Relaxed surfaces of LiIr2Si2 (I4/mmm)

Miller indices refer to the conventional cell with roughly a = 4.0 Å, c = 9.6 Å. A slab's termination, or an adsorbate's site, needn't be the most stable one. Unless it was free, the lattice is the bulk crystal's, which may come from another functional.

A (001) slab (8 Ir, 4 Li and 8 Si atoms), relaxed in r2SCAN:
20
Lattice="5.7147 0 0 0 5.7147 0 0 0 23.9063" pbc="T T F"
Li 0 0 7.65
Si 2.857 0 8.359
Si 0 2.857 8.359
Ir 1.437 1.437 9.574
Ir 4.278 1.437 9.574
Ir 1.437 4.278 9.574
Ir 4.278 4.278 9.574
Si 0 0 10.764
Si 2.857 2.857 10.804
Li 2.857 0 11.953
Li 0 2.857 11.953
Si 0 0 13.103
Si 2.857 2.857 13.143
Ir 1.421 1.421 14.332
Ir 4.294 1.421 14.332
Ir 1.421 4.294 14.332
Ir 4.294 4.294 14.332
Si 2.857 0 15.547
Si 0 2.857 15.547
Li 2.857 2.857 16.256

A (001) slab with CO added as an adsorbate (1 C, 16 Ir, 8 Li, 1 O and 16 Si atoms), relaxed in r2SCAN with the first 22 atoms held:
42
Lattice="5.7147 5.7147 0 -5.7147 5.7147 0 0 0 23.9063" pbc="T T F"
Li 0 0 6.4
Li 0 5.715 6.4
Si 0 2.857 7.109
Si -2.857 5.715 7.109
Si 2.857 5.715 7.109
Si 0 8.572 7.109
Ir -1.437 1.437 8.324
Ir 1.437 1.437 8.324
Ir -4.278 4.278 8.324
Ir -1.437 4.278 8.324
Ir 1.437 4.278 8.324
Ir 4.278 4.278 8.324
Ir -1.437 7.151 8.324
Ir 1.437 7.151 8.324
Si 0 0 9.514
Si 0 5.715 9.514
Si -2.857 2.857 9.554
Si 2.857 2.857 9.554
Li 0 2.857 10.703
Li -2.857 5.715 10.703
Li 2.857 5.715 10.703
Li 0 8.572 10.703
Si -2.856 2.857 11.892
Si -5.714 5.714 11.85
Si 0.001 5.714 11.85
Si -2.856 8.571 11.89
Ir -1.419 1.42 13.086
Ir -4.293 4.294 13.085
Ir -1.419 4.294 13.085
Ir 1.422 4.293 13.08
Ir -4.292 7.135 13.081
Ir -1.42 7.135 13.082
Ir 1.422 7.134 13.086
Ir -1.419 10.008 13.081
Si 0.004 2.857 14.299
Si -2.856 5.717 14.299
Si 2.858 5.711 14.299
Si -0.001 8.572 14.299
Li -2.856 2.857 15.008
Li -2.856 8.57 15.016
C 2.805 2.963 17.151
O 2.77 3.037 18.275

A (001) slab with CO added as an adsorbate (1 C, 16 Ir, 8 Li, 1 O and 16 Si atoms), relaxed in r2SCAN with the first 22 atoms held:
42
Lattice="5.7147 5.7147 0 -5.7147 5.7147 0 0 0 23.9063" pbc="T T F"
Li 0 0 6.4
Li 0 5.715 6.4
Si 0 2.857 7.109
Si -2.857 5.715 7.109
Si 2.857 5.715 7.109
Si 0 8.572 7.109
Ir -1.437 1.437 8.324
Ir 1.437 1.437 8.324
Ir -4.278 4.278 8.324
Ir -1.437 4.278 8.324
Ir 1.437 4.278 8.324
Ir 4.278 4.278 8.324
Ir -1.437 7.151 8.324
Ir 1.437 7.151 8.324
Si 0 0 9.514
Si 0 5.715 9.514
Si -2.857 2.857 9.554
Si 2.857 2.857 9.554
Li 0 2.857 10.703
Li -2.857 5.715 10.703
Li 2.857 5.715 10.703
Li 0 8.572 10.703
Si 0 0 11.85
Si 0 5.715 11.85
Si -2.857 2.857 11.889
Si 2.857 2.857 11.892
Ir -1.421 1.421 13.081
Ir 1.42 1.42 13.085
Ir -4.294 4.294 13.081
Ir -1.421 4.294 13.081
Ir 1.42 4.294 13.084
Ir 4.294 4.294 13.084
Ir -1.421 7.135 13.084
Ir 1.421 7.135 13.082
Si -0.002 2.857 14.299
Si -2.857 5.713 14.299
Si 2.857 5.716 14.298
Si 0.001 8.572 14.298
Li -2.857 2.857 15.002
Li 2.859 2.859 15.042
O 2.829 2.829 17.134
C 2.808 2.808 18.262
